Relaxed structures from a DFT study of interstitial O near the interface of HfO2/SiO2 on Si(001)

They can include metastable forms and reference structures, such as a clean host or a free molecule. Learned potentials proposed many of the starting structures, and made any amorphous part.

A periodic cell (H4Hf33O131Si122), relaxed in r2SCAN:
290
Lattice="10.8885 0 0 0 10.8885 0 1.0762 -0.3654 37.9438" pbc="T T T"
O 2.886 2.713 0.124
O 8.353 8.093 0.185
Si 4.057 3.847 0.272
Si 9.485 9.26 0.253
Si 1.617 1.724 0.401
Si 2.03 7.04 0.361
Si 4.139 9.372 0.4
Si 7.227 6.961 0.486
Si 7.537 1.788 0.551
Si 9.213 3.565 0.589
Si 0.274 8.14 1.527
Si 2.859 0.038 1.59
Si 5.704 2.772 1.637
Si 8.511 0.009 1.7
Si 3.056 5.451 1.704
Si 5.666 8.184 1.734
Si 0.133 2.753 1.842
Si 8.34 5.371 1.779
Si 4.307 1.36 2.956
Si 9.822 6.777 2.979
Si 1.569 9.515 2.982
Si 7.071 9.557 3.036
Si 1.598 4.141 3.058
Si 6.965 4.086 3.144
Si 4.379 6.785 3.112
Si 9.82 1.276 3.178
Si 5.666 0.01 4.369
Si 2.968 2.719 4.36
Si 8.388 2.687 4.425
Si 0.252 5.473 4.425
Si 8.444 8.148 4.354
Si 2.952 8.17 4.369
Si 5.684 5.448 4.519
Si 0.297 10.818 4.477
Si 4.328 9.518 5.748
Si 1.65 1.349 5.773
Si 7.024 1.34 5.768
Si 4.295 4.057 5.787
Si 9.777 4.068 5.76
Si 1.613 6.823 5.766
Si 7.102 6.813 5.79
Si 9.781 9.474 5.781
Si 2.997 -0.008 7.144
Si 8.409 -0.027 7.099
Si 0.259 2.703 7.118
Si 5.683 2.705 7.124
Si 2.955 5.447 7.12
Si 8.439 5.424 7.148
Si 0.254 8.134 7.149
Si 5.707 8.167 7.123
Si 4.366 1.347 8.508
Si 9.766 1.332 8.465
Si 1.611 4.085 8.478
Si 7.05 4.052 8.485
Si 4.344 6.779 8.48
Si 9.799 6.775 8.522
Si 1.62 9.501 8.487
Si 7.08 9.518 8.489
Si 11.107 -0.051 9.82
Si 3.006 2.749 9.82
Si 8.399 2.677 9.844
Si 5.702 5.413 9.849
Si 3.003 8.152 9.845
Si 5.751 -0.002 9.856
Si 11.149 5.407 9.876
Si 8.425 8.146 9.858
Si 1.616 1.348 11.064
Si 9.739 4.045 11.196
Si 1.639 6.786 11.204
Si 7.057 6.778 11.202
Si 4.415 9.505 11.183
Si 7.085 1.325 11.285
Si 4.375 4.059 11.255
Si 9.758 9.501 11.257
Si 3.031 0.057 12.387
Si 11.115 2.611 12.437
Si 8.396 5.427 12.574
Si 3.023 5.468 12.577
Si 5.759 8.148 12.603
Si 11.16 8.135 12.567
Si 8.388 -0.077 12.697
Si 5.735 2.693 12.659
Si 1.588 4.008 13.698
Si 1.741 9.559 13.715
Si 4.34 1.27 13.934
Si 9.855 1.264 13.944
Si 9.792 6.777 13.936
Si 7.078 4.082 14.035
Si 4.35 6.853 13.991
Si 7.062 9.436 14.156
Si 2.682 2.488 15.056
Si 11 5.142 15.072
Si 3.353 8.664 15.148
Si 0.655 0.119 15.165
Si 8.793 2.92 15.189
Si 5.137 10.334 15.232
Si 5.918 5.732 15.322
Si 8.309 7.809 15.477
O 1.628 1.358 15.591
O 9.908 4.039 15.674
O 7.125 6.729 15.803
H 0.897 5.765 16.159
O 3.075 3.309 16.403
O 8.218 2.156 16.517
H 5.399 -0.137 16.64
O 2.536 8.398 16.578
O 0.495 10.171 16.572
O 5.121 5.398 16.708
O 9.008 8.094 16.949
Si 1.459 9.22 17.485
O 6.473 3.527 17.843
Si 2.597 3.339 17.949
Si 7.872 2.725 17.993
O 10.106 5.927 18.014
O 1.088 3.961 18.085
Si 5.314 4.622 18.107
Si 9.873 7.517 18.211
O 11.331 8.232 18.267
O 2.672 1.833 18.522
O 9.202 3.533 18.468
O 2.389 10.053 18.543
O 3.839 4.156 18.634
Si 10.523 4.486 18.657
O 7.48 1.53 18.982
O 5.944 5.545 19.28
O 0.577 0.534 19.447
Si 2.249 0.549 19.381
O 9.075 7.788 19.631
O 11.165 1.901 19.974
O 6.621 10.141 20.006
O 10.71 4.713 20.238
Si 7.466 0.623 20.303
O 9.043 0.335 20.617
O 2.937 0.575 20.828
Si 6.345 5.206 20.813
O 7.795 4.575 21.116
Si 10.292 1.174 21.158
Si 9.176 8.048 21.234
Hf 5.946 8.829 21.297
O 5.226 4.19 21.441
O 6.322 6.687 21.495
O 6.934 1.332 21.646
O 3.191 5.802 21.662
O 10.288 9.054 21.66
Hf 9.688 4.543 21.854
O 4.095 8.272 21.874
O 7.804 8.587 22.026
O 9.915 2.5 22.088
O 2.782 3.185 22.144
O 9.302 6.637 22.087
O 1.496 7.762 22.147
Si 3.823 4.405 22.182
O 11.115 0.406 22.319
Si 2.956 7.233 22.367
O 5.394 10.282 22.582
Hf 3.051 1.098 22.756
Hf 0.66 9.307 23.14
O 11.264 4.897 23.165
Hf 7.531 6.674 23.322
O 2.563 10.014 23.277
Hf 6.508 0.897 23.539
O 4.805 1.973 23.577
O 1.557 1.889 23.796
O 3.787 4.635 23.843
O 6.423 5.044 23.816
Hf 10.393 1.607 24.034
O 8.816 4.907 23.959
O 3.295 7.251 24.042
O 5.834 7.648 24.036
O 8.345 1.974 24.07
Hf 4.394 9.237 24.125
Hf 1.799 3.898 24.203
Hf 10.38 6.091 24.743
O 11.424 7.881 24.664
O 10.606 10.632 24.726
O 8.675 7.491 24.785
O 6.157 10.189 24.905
Hf 7.448 3.64 25.017
Hf 4.994 5.959 24.982
O 3.651 0.375 25.084
O 10.943 3.15 25.289
O 6.491 1.718 25.548
O 1.327 5.536 25.494
Hf 4.47 2.23 25.724
O 2.662 3.08 25.934
O 5.534 4.053 25.928
Hf 2.116 7.364 26.015
O 3.674 8.812 26.032
O 6.652 6.308 26.324
O 3.716 6.063 26.509
O 8.556 9.808 26.514
O 9.737 6.038 26.617
Hf 6.77 -0.212 26.758
Hf 8.248 7.623 26.784
Hf 10.476 10.45 26.792
O 1.405 0.816 26.851
O 7.947 3.791 26.905
O 1.237 9.158 26.876
Hf 2.972 10.511 26.914
O 9.874 1.487 27.009
Hf 0.901 2.757 27.181
O 4.635 0.933 27.366
O 6.458 8.848 27.559
Hf 6.462 4.951 27.89
O 9.924 7.987 28.025
O 1.911 6.952 28.08
O 7.221 1.168 28.184
O 10.338 3.948 28.208
O 2.19 3.843 28.34
Hf 8.83 2.523 28.371
O 4.86 3.704 28.458
Hf 3.336 5.517 28.499
O 7.972 6.208 28.552
Hf 9.904 5.89 28.755
O 5.184 6.425 28.848
O 2.723 9.757 28.881
O 10.577 10.376 28.871
Hf 11.676 8.547 28.982
Hf 5.555 1.917 29.199
O 0.893 1.904 29.347
O 7.26 3.502 29.4
Hf 5.736 8.358 29.394
O 5.375 10.511 29.653
O 3.694 1.538 29.905
O 11.026 6.965 30.113
Hf 2.328 3.004 30.208
O 9.239 1.91 30.264
O 2.887 5.145 30.391
O 7.351 8.228 30.374
Hf 3.578 10.392 30.523
Hf 10.865 0.524 30.584
O 9.501 4.693 30.748
O 4.376 8.499 30.892
O 11.757 9.392 30.887
O 5.818 2.53 31.234
Hf 7.892 3.272 31.391
O 1.908 0.884 31.606
O 1.024 3.719 31.652
Si 7.679 8.433 31.943
Si 10.544 4.53 31.962
O 3.471 3.405 32.079
O 7.042 4.956 32.076
Hf 11.131 7.893 32.142
O 9.14 7.873 32.211
O 9.848 0.126 32.273
O 2.364 7.238 32.259
O 7.428 9.983 32.306
Si 4.801 2.619 32.512
Hf 2.483 5.211 32.462
O 7.775 1.736 32.627
O 11.203 5.841 32.626
O 3.172 9.859 32.695
O 6.472 7.618 32.764
Si 8.375 0.275 32.916
O 4.228 1.133 32.874
O 4.698 5.969 32.95
Si 2.712 0.497 32.99
Hf 4.026 7.977 32.959
O 9.738 3.609 33.067
Si 6.348 5.964 33.097
O 5.422 3.325 33.844
O 11.176 8.737 33.933
O 1.9 0.795 34.316
O 2.413 5.216 34.422
O 8.24 0.083 34.538
O 7.166 5.856 34.507
Si 9.964 3.453 34.727
O 3.389 7.638 34.818
O 11.491 2.898 35.069
O 9.239 7.481 35.242
O 8.771 2.524 35.259
O 3.471 2.555 35.326
O 9.621 4.928 35.279
Si 1.94 1.972 35.443
Si 5.099 2.807 35.373
Si 2.422 6.468 35.442
Si 10.738 8.15 35.363
O 6.183 1.578 35.524
Si 8.468 6.073 35.47
Si 7.796 1.253 35.558
O 11.803 6.991 35.734
O 5.437 3.816 36.611
O 10.801 9.235 36.601
O 1.861 1.275 36.905
O 2.862 5.891 36.899
O 7.856 5.998 36.973
O 8.155 0.78 37.052
H 5.869 9.572 37.133
H 10.777 3.626 37.206
O 4.137 7.866 37.868

A periodic cell (H4Hf33O131Si122), relaxed in r2SCAN:
290
Lattice="10.8885 0 0 0 10.8885 0 1.0762 -0.3654 37.9438" pbc="T T T"
O 2.889 2.77 0.204
O 8.357 8.155 0.236
Si 9.502 9.305 0.209
Si 4.07 3.894 0.256
Si 2.046 7.074 0.323
Si 1.625 1.766 0.412
Si 4.154 9.42 0.368
Si 7.557 1.836 0.523
Si 7.24 7.002 0.468
Si 9.24 3.621 0.566
Si 0.295 8.19 1.509
Si 2.885 0.085 1.589
Si 5.73 2.828 1.632
Si 8.54 0.066 1.687
Si 3.076 5.508 1.703
Si 5.68 8.242 1.721
Si 8.366 5.42 1.774
Si 0.141 2.812 1.852
Si 4.33 1.418 2.938
Si 1.616 4.202 3.043
Si 9.842 6.837 2.956
Si 1.582 9.569 2.962
Si 7.091 9.618 3.008
Si 6.982 4.147 3.13
Si 4.392 6.85 3.098
Si 9.829 1.337 3.173
Si 8.463 8.21 4.339
Si 5.691 0.076 4.357
Si 2.99 2.779 4.351
Si 8.402 2.755 4.423
Si 0.27 5.538 4.416
Si 2.966 8.237 4.365
Si 0.316 -0.01 4.466
Si 5.702 5.513 4.507
Si 9.794 4.14 5.742
Si 4.346 9.591 5.726
Si 1.666 1.414 5.755
Si 7.038 1.41 5.753
Si 4.315 4.123 5.769
Si 1.627 6.89 5.753
Si 7.119 6.88 5.769
Si 9.796 9.54 5.762
Si 8.425 0.047 7.085
Si 3.016 0.064 7.137
Si 0.277 2.776 7.103
Si 5.699 2.775 7.122
Si 2.976 5.517 7.108
Si 8.457 5.498 7.139
Si 0.269 8.208 7.142
Si 5.725 8.239 7.108
Si 9.784 1.408 8.44
Si 4.379 1.42 8.5
Si 7.067 4.13 8.467
Si 1.63 4.159 8.454
Si 4.361 6.858 8.456
Si 9.809 6.857 8.508
Si 1.639 9.575 8.472
Si 7.087 9.601 8.463
Si 11.127 0.034 9.809
Si 8.416 2.75 9.831
Si 3.019 2.832 9.814
Si 5.721 5.499 9.837
Si 3.024 8.229 9.841
Si 8.434 8.244 9.844
Si 5.756 0.061 9.859
Si 0.29 5.493 9.856
Si 1.643 1.419 11.052
Si 9.769 4.129 11.148
Si 4.386 4.154 11.233
Si 1.666 6.866 11.191
Si 7.048 6.899 11.173
Si 4.427 9.564 11.196
Si 9.773 9.596 11.235
Si 7.097 1.396 11.259
Si 3.041 0.133 12.418
Si 11.139 2.7 12.426
Si 8.431 5.548 12.502
Si 11.183 8.229 12.547
Si 5.743 2.774 12.624
Si 3.056 5.566 12.593
Si 8.397 0.006 12.694
Si 5.755 8.213 12.661
Si 1.623 4.092 13.671
Si 1.739 9.634 13.731
Si 4.368 1.36 13.933
Si 9.86 1.368 13.901
Si 7.083 4.229 13.883
Si 9.812 6.875 13.883
Si 4.331 6.936 14.08
Si 7.079 9.528 14.164
Si 11.07 5.279 15.042
Si 2.686 2.561 15.062
Si 8.794 3.114 15.094
Si 0.608 0.198 15.201
Si 3.361 8.831 15.254
Si 5.192 10.469 15.27
Si 5.937 5.73 15.386
O 1.628 1.411 15.531
O 9.963 4.165 15.527
Si 8.319 7.867 15.454
O 7.125 6.792 15.7
H 0.979 5.907 16.114
O 7.958 2.468 16.235
O 3.066 3.364 16.392
O 11.29 10.243 16.567
H 5.473 0.015 16.662
O 2.587 8.711 16.696
O 5.301 5.27 16.776
O 9.033 8.079 16.889
Si 1.346 9.347 17.585
O 6.207 3.031 17.72
O 8.069 0.724 17.846
O 10.079 5.821 17.831
Si 7.779 2.409 17.958
Si 2.565 3.351 17.959
O 1.035 3.91 18.003
Si 5.365 4.326 18.137
Si 9.881 7.396 18.132
O 11.322 8.146 18.134
O 9.181 3.361 18.193
O 2.655 1.837 18.49
Si 10.405 4.356 18.533
O 3.8 4.176 18.617
O 1.964 10.236 18.762
O 6.168 5.089 19.297
Si 7.802 0.527 19.446
O 9.09 7.6 19.521
Si 2.068 0.778 19.566
O 7.446 2.093 19.645
O 6.642 10.303 19.72
O 0.57 1.3 19.896
O 10.56 4.607 20.106
O 9.173 0.169 20.247
O 2.936 0.662 20.901
Si 6.383 4.865 20.897
Si 10.343 0.962 21.008
Si 9.181 7.828 21.134
O 7.807 4.247 21.312
O 5.191 3.899 21.48
O 10.341 8.79 21.538
Hf 6.24 9.578 21.468
O 6.289 6.3 21.584
O 3.453 5.857 21.656
Hf 9.696 4.371 21.823
O 7.746 8.299 21.766
O 9.971 2.316 21.881
O 1.827 7.893 21.936
O 9.307 6.451 22.022
O 4.47 8.409 22.043
O 2.768 3.23 22.247
O 7.459 -0.053 22.332
O 10.961 0.183 22.287
Si 3.879 4.403 22.259
Si 3.26 7.328 22.303
O 4.982 -0.134 22.712
Hf 3.196 1.081 22.848
Hf 0.726 9.182 23.01
O 11.247 4.795 23.142
Hf 7.456 6.571 23.21
O 2.528 10.033 23.372
O 1.508 1.803 23.726
Hf 6.528 0.886 23.761
O 4.88 2.17 23.792
Hf 10.38 1.508 23.905
O 3.765 4.691 23.901
O 6.4 4.974 23.913
O 8.324 2.077 24.033
O 8.808 4.848 23.971
O 3.359 7.285 24.015
O 5.912 7.615 24.144
Hf 4.399 9.255 24.14
Hf 1.796 3.822 24.177
O 11.458 7.804 24.526
Hf 10.35 6.037 24.686
O 8.691 7.435 24.738
O 10.563 10.617 24.742
O 6.149 10.158 24.949
Hf 5.02 5.976 25.028
O 3.674 0.418 25.139
Hf 7.484 3.653 25.067
O 10.923 3.052 25.259
O 1.303 5.496 25.467
O 6.574 1.666 25.74
Hf 4.501 2.278 25.838
O 2.643 3.028 25.932
Hf 2.091 7.332 25.952
O 3.641 8.799 26.018
O 5.549 4.06 26.056
O 6.657 6.275 26.401
O 3.685 6.069 26.519
O 8.525 9.779 26.54
O 9.718 5.997 26.587
Hf 8.243 7.582 26.707
Hf 6.751 -0.232 26.847
O 1.198 9.118 26.834
Hf 10.45 10.432 26.761
O 1.38 0.784 26.893
Hf 2.962 10.497 26.89
O 7.951 3.763 26.99
O 9.857 1.458 27.077
Hf 0.858 2.725 27.128
O 4.644 0.864 27.444
O 6.416 8.805 27.588
Hf 6.444 4.901 27.946
O 1.835 6.896 28.047
O 9.913 7.947 27.995
O 10.34 3.912 28.232
O 7.238 1.074 28.325
O 2.169 3.802 28.331
Hf 8.82 2.498 28.407
O 4.827 3.613 28.517
Hf 3.279 5.499 28.469
O 7.976 6.147 28.6
Hf 9.898 5.872 28.706
O 2.712 9.681 28.845
O 5.138 6.371 28.88
Hf 11.658 8.521 28.939
O 10.564 10.333 28.892
Hf 5.537 1.835 29.25
O 0.891 1.864 29.404
Hf 5.714 8.307 29.4
O 7.229 3.445 29.46
O 5.321 10.434 29.714
O 3.669 1.468 29.978
O 10.987 6.966 30.122
Hf 2.332 2.977 30.188
O 9.239 1.88 30.326
O 2.836 5.147 30.389
O 7.332 8.214 30.396
Hf 3.492 10.312 30.518
Hf 10.854 0.49 30.585
O 9.488 4.636 30.786
O 4.328 8.427 30.912
O 0.946 9.359 30.878
O 5.828 2.445 31.296
Hf 7.893 3.227 31.405
O 1.892 0.834 31.671
O 1.039 3.683 31.674
Si 10.553 4.49 31.969
Si 7.674 8.419 31.953
O 3.492 3.404 32.071
O 7.046 4.917 32.114
Hf 11.13 7.861 32.085
O 9.136 7.87 32.241
O 9.855 0.062 32.302
O 2.352 7.216 32.297
Hf 2.475 5.189 32.437
O 7.414 9.963 32.354
Si 4.792 2.596 32.534
O 11.201 5.814 32.624
O 7.808 1.722 32.712
O 6.472 7.594 32.785
O 3.21 9.84 32.75
Si 8.389 0.243 32.939
Hf 4.034 7.952 32.942
Si 2.715 0.467 33.03
O 4.203 1.158 33.01
O 4.7 5.943 32.978
O 9.774 3.584 33.115
Si 6.348 5.942 33.103
O 5.416 3.332 33.865
O 11.206 8.703 33.917
O 1.905 0.764 34.376
O 2.394 5.192 34.433
O 7.172 5.846 34.529
O 8.258 0.056 34.581
Si 9.981 3.446 34.747
O 3.403 7.626 34.845
O 11.5 2.89 35.137
O 8.799 2.52 35.327
O 9.63 4.915 35.329
O 9.258 7.476 35.276
Si 10.764 8.137 35.332
O 3.478 2.552 35.408
Si 5.103 2.807 35.369
Si 2.428 6.458 35.417
Si 1.948 1.962 35.458
Si 8.48 6.068 35.459
Si 7.807 1.251 35.553
O 6.195 1.591 35.567
O 11.82 6.997 35.791
O 5.444 3.832 36.615
O 10.809 9.252 36.575
O 1.864 1.284 36.95
O 2.88 5.891 36.903
O 7.867 6.022 36.985
O 8.143 0.782 37.075
H 5.878 9.625 37.106
H 10.847 3.716 37.216
O 4.149 7.911 37.874

A periodic cell (H4Hf33O131Si122, charge +1, net moment 1 μB), relaxed in r2SCAN:
290
Lattice="10.8885 0 0 0 10.8885 0 1.0762 -0.3654 37.9438" pbc="T T T"
O 2.865 2.755 0.182
Si 4.047 3.877 0.247
O 8.334 8.135 0.228
Si 9.478 9.287 0.216
Si 2.023 7.062 0.323
Si 1.6 1.753 0.395
Si 4.128 9.411 0.385
Si 7.53 1.818 0.521
Si 7.215 6.984 0.463
Si 9.209 3.605 0.571
Si 0.267 8.169 1.522
Si 2.851 0.074 1.601
Si 5.699 2.805 1.637
Si 8.507 0.047 1.694
Si 3.047 5.488 1.705
Si 5.654 8.22 1.729
Si 0.115 2.791 1.849
Si 8.333 5.402 1.783
Si 4.296 1.403 2.952
Si 1.585 4.183 3.049
Si 9.81 6.819 2.97
Si 1.55 9.554 2.977
Si 7.06 9.598 3.021
Si 6.948 4.126 3.141
Si 4.36 6.831 3.106
Si 9.798 1.319 3.18
Si 5.658 0.056 4.376
Si 8.37 2.734 4.443
Si 2.957 2.764 4.372
Si 0.237 5.517 4.432
Si 2.934 8.218 4.383
Si 8.431 8.192 4.361
Si 0.28 -0.027 4.485
Si 5.666 5.493 4.524
Si 1.63 1.398 5.777
Si 7.004 1.388 5.779
Si 4.279 4.107 5.795
Si 9.759 4.122 5.767
Si 1.592 6.87 5.774
Si 7.082 6.861 5.79
Si 9.762 9.523 5.786
Si 4.312 9.573 5.75
Si 8.389 0.022 7.122
Si 0.242 2.759 7.136
Si 2.936 5.497 7.141
Si 5.69 8.22 7.139
Si 2.98 0.047 7.165
Si 5.665 2.759 7.151
Si 8.418 5.48 7.169
Si 0.232 8.188 7.171
Si 4.34 1.408 8.53
Si 9.743 1.394 8.474
Si 1.588 4.143 8.497
Si 7.032 4.112 8.506
Si 4.326 6.837 8.488
Si 9.769 6.839 8.541
Si 1.6 9.559 8.501
Si 7.054 9.57 8.508
Si 11.086 0.018 9.844
Si 5.726 0.056 9.889
Si 8.385 2.737 9.881
Si 2.979 2.813 9.861
Si 5.677 5.477 9.882
Si 11.125 5.474 9.905
Si 2.985 8.208 9.871
Si 8.394 8.205 9.904
Si 1.587 1.41 11.097
Si 9.723 4.115 11.224
Si 7.019 6.838 11.245
Si 1.62 6.851 11.226
Si 4.391 9.558 11.207
Si 7.059 1.389 11.307
Si 4.347 4.133 11.289
Si 9.732 9.584 11.273
Si 3 0.115 12.436
Si 11.103 2.691 12.502
Si 2.992 5.54 12.636
Si 8.361 5.473 12.631
Si 11.144 8.222 12.585
Si 8.368 0.002 12.741
Si 5.708 2.76 12.693
Si 5.72 8.216 12.67
Si 1.58 4.074 13.773
Si 1.698 9.64 13.762
Si 9.772 6.868 13.916
Si 4.317 1.333 13.955
Si 9.813 1.368 13.981
Si 7.038 4.121 14.084
Si 4.275 6.956 14.058
Si 7.04 9.519 14.191
Si 10.974 5.259 15.098
Si 0.594 0.221 15.227
Si 2.693 2.552 15.158
Si 8.757 2.984 15.334
Si 3.3 8.801 15.266
Si 5.133 10.439 15.292
Si 5.874 5.801 15.36
Si 8.308 7.875 15.501
O 1.624 1.413 15.634
O 9.82 4.195 15.577
O 7.112 6.797 15.699
H 0.879 5.906 16.157
O 3.206 3.325 16.468
O 8.243 2.187 16.625
O 11.223 10.23 16.565
H 5.418 -0.005 16.683
O 2.497 8.643 16.694
O 5.157 5.528 16.778
O 8.97 8.087 16.97
O 6.237 3.333 17.58
Si 1.308 9.37 17.58
O 10.103 5.885 17.922
O 10.342 3.086 18.033
Si 2.731 3.504 18.033
Si 7.625 2.62 18.099
O 1.483 4.503 18.111
Si 5.407 4.598 18.091
Si 9.842 7.449 18.222
O 11.255 8.258 18.26
O 2.573 2.025 18.626
Si 10.784 4.525 18.584
O 2.04 10.329 18.637
O 3.985 4.233 18.737
O 7.093 1.286 18.846
O 8.505 3.563 19.034
O 6.246 5.373 19.225
Si 2.052 0.804 19.542
O 9.039 7.628 19.631
O 11.42 1.158 19.924
O 6.591 9.94 20.013
Si 7.392 0.469 20.201
O 10.79 4.8 20.172
O 9.015 0.303 20.305
Si 6.352 5.183 20.82
O 2.948 0.607 20.86
Si 10.27 1.014 21.012
Si 9.24 7.951 21.218
O 5.237 4.143 21.392
O 6.161 6.675 21.427
Hf 5.93 8.759 21.406
O 7.765 4.787 21.476
O 10.368 8.991 21.474
O 6.992 1.15 21.609
Hf 9.76 4.453 21.737
O 3.216 5.764 21.657
O 9.961 2.422 21.836
O 4.029 8.274 21.882
O 7.853 8.444 22.006
O 9.47 6.596 22.145
O 2.828 3.142 22.164
Si 3.857 4.372 22.185
O 1.462 7.663 22.177
O 10.841 0.264 22.341
Si 2.94 7.184 22.369
O 5.269 10.317 22.592
Hf 3.138 1.027 22.782
O 11.255 4.756 23.101
Hf 11.506 9.247 23.104
Hf 7.565 6.51 23.184
O 2.492 9.971 23.28
Hf 6.521 0.844 23.523
O 4.871 1.987 23.593
O 1.533 1.792 23.67
O 3.807 4.611 23.84
O 6.411 4.983 23.847
Hf 10.374 1.543 23.93
O 5.833 7.606 23.921
O 8.348 1.958 23.975
O 8.837 4.806 23.954
O 3.285 7.214 24.045
Hf 1.814 3.805 24.147
Hf 4.369 9.188 24.119
Hf 10.375 6.034 24.65
O 8.616 7.373 24.714
O 11.379 7.855 24.652
O 10.604 10.619 24.735
O 6.182 10.13 24.869
O 3.682 0.329 25.042
Hf 7.472 3.594 24.992
Hf 5.008 5.956 24.966
O 10.973 3.055 25.245
O 1.326 5.486 25.399
O 6.543 1.657 25.545
Hf 4.512 2.213 25.717
O 2.673 2.997 25.877
O 5.549 4.014 25.954
Hf 2.088 7.309 25.979
O 3.668 8.759 26.022
O 6.615 6.302 26.331
O 3.698 6.016 26.485
O 8.567 9.745 26.474
O 9.754 6.008 26.552
Hf 6.797 -0.249 26.724
Hf 8.254 7.564 26.708
Hf 10.48 10.408 26.768
O 1.417 0.769 26.858
O 7.954 3.757 26.895
O 1.242 9.12 26.855
Hf 2.986 10.472 26.883
O 9.88 1.443 27.028
Hf 0.895 2.707 27.128
O 4.641 0.898 27.349
O 6.448 8.831 27.545
Hf 6.455 4.909 27.869
O 1.864 6.877 28.044
O 9.94 7.947 27.978
O 7.225 1.122 28.18
O 10.348 3.913 28.18
O 2.199 3.786 28.299
Hf 8.831 2.496 28.354
O 4.853 3.666 28.47
Hf 3.329 5.475 28.46
O 7.993 6.159 28.511
Hf 9.925 5.868 28.686
O 5.172 6.393 28.836
O 2.743 9.695 28.843
Hf 11.682 8.513 28.946
O 10.578 10.33 28.868
Hf 5.554 1.862 29.185
O 0.887 1.869 29.357
O 7.252 3.461 29.393
Hf 5.733 8.329 29.364
O 5.358 10.479 29.659
O 3.686 1.495 29.904
O 11.005 6.952 30.1
Hf 2.328 2.973 30.176
O 9.23 1.871 30.261
O 2.849 5.126 30.363
O 7.347 8.208 30.359
Hf 3.548 10.349 30.5
Hf 10.86 0.492 30.564
O 9.502 4.642 30.742
O 4.373 8.464 30.886
O 0.916 9.363 30.866
O 5.828 2.476 31.235
Hf 7.895 3.237 31.362
O 1.91 0.852 31.616
O 1.036 3.684 31.652
Si 10.553 4.497 31.945
Si 7.679 8.417 31.922
O 3.488 3.396 32.051
O 7.051 4.921 32.079
Hf 11.131 7.864 32.089
O 9.141 7.865 32.208
O 9.856 0.088 32.274
O 2.366 7.216 32.252
O 7.425 9.964 32.309
Hf 2.484 5.188 32.425
Si 4.804 2.599 32.496
O 11.207 5.816 32.603
O 7.796 1.725 32.65
O 3.196 9.842 32.707
O 6.478 7.595 32.752
Si 8.384 0.253 32.906
O 4.222 1.139 32.926
O 4.703 5.945 32.944
Hf 4.036 7.956 32.922
Si 2.719 0.475 32.99
O 9.761 3.592 33.08
Si 6.352 5.943 33.077
O 5.418 3.321 33.836
O 11.194 8.705 33.909
O 1.908 0.778 34.328
O 2.402 5.199 34.41
O 8.245 0.067 34.542
O 7.168 5.844 34.504
Si 9.972 3.446 34.719
O 3.401 7.628 34.813
O 11.493 2.892 35.101
O 8.788 2.518 35.287
Si 5.099 2.803 35.349
O 9.623 4.915 35.3
O 9.248 7.473 35.258
Si 10.752 8.135 35.329
Si 1.942 1.964 35.431
O 3.474 2.548 35.366
Si 8.471 6.064 35.447
Si 2.428 6.462 35.405
Si 7.801 1.251 35.535
O 6.188 1.586 35.538
O 11.817 6.994 35.763
O 5.43 3.818 36.604
O 10.795 9.237 36.579
O 1.854 1.282 36.917
O 2.875 5.896 36.886
O 7.857 6.01 36.969
O 8.14 0.783 37.053
H 5.853 9.621 37.124
H 10.804 3.693 37.212
O 4.122 7.906 37.881
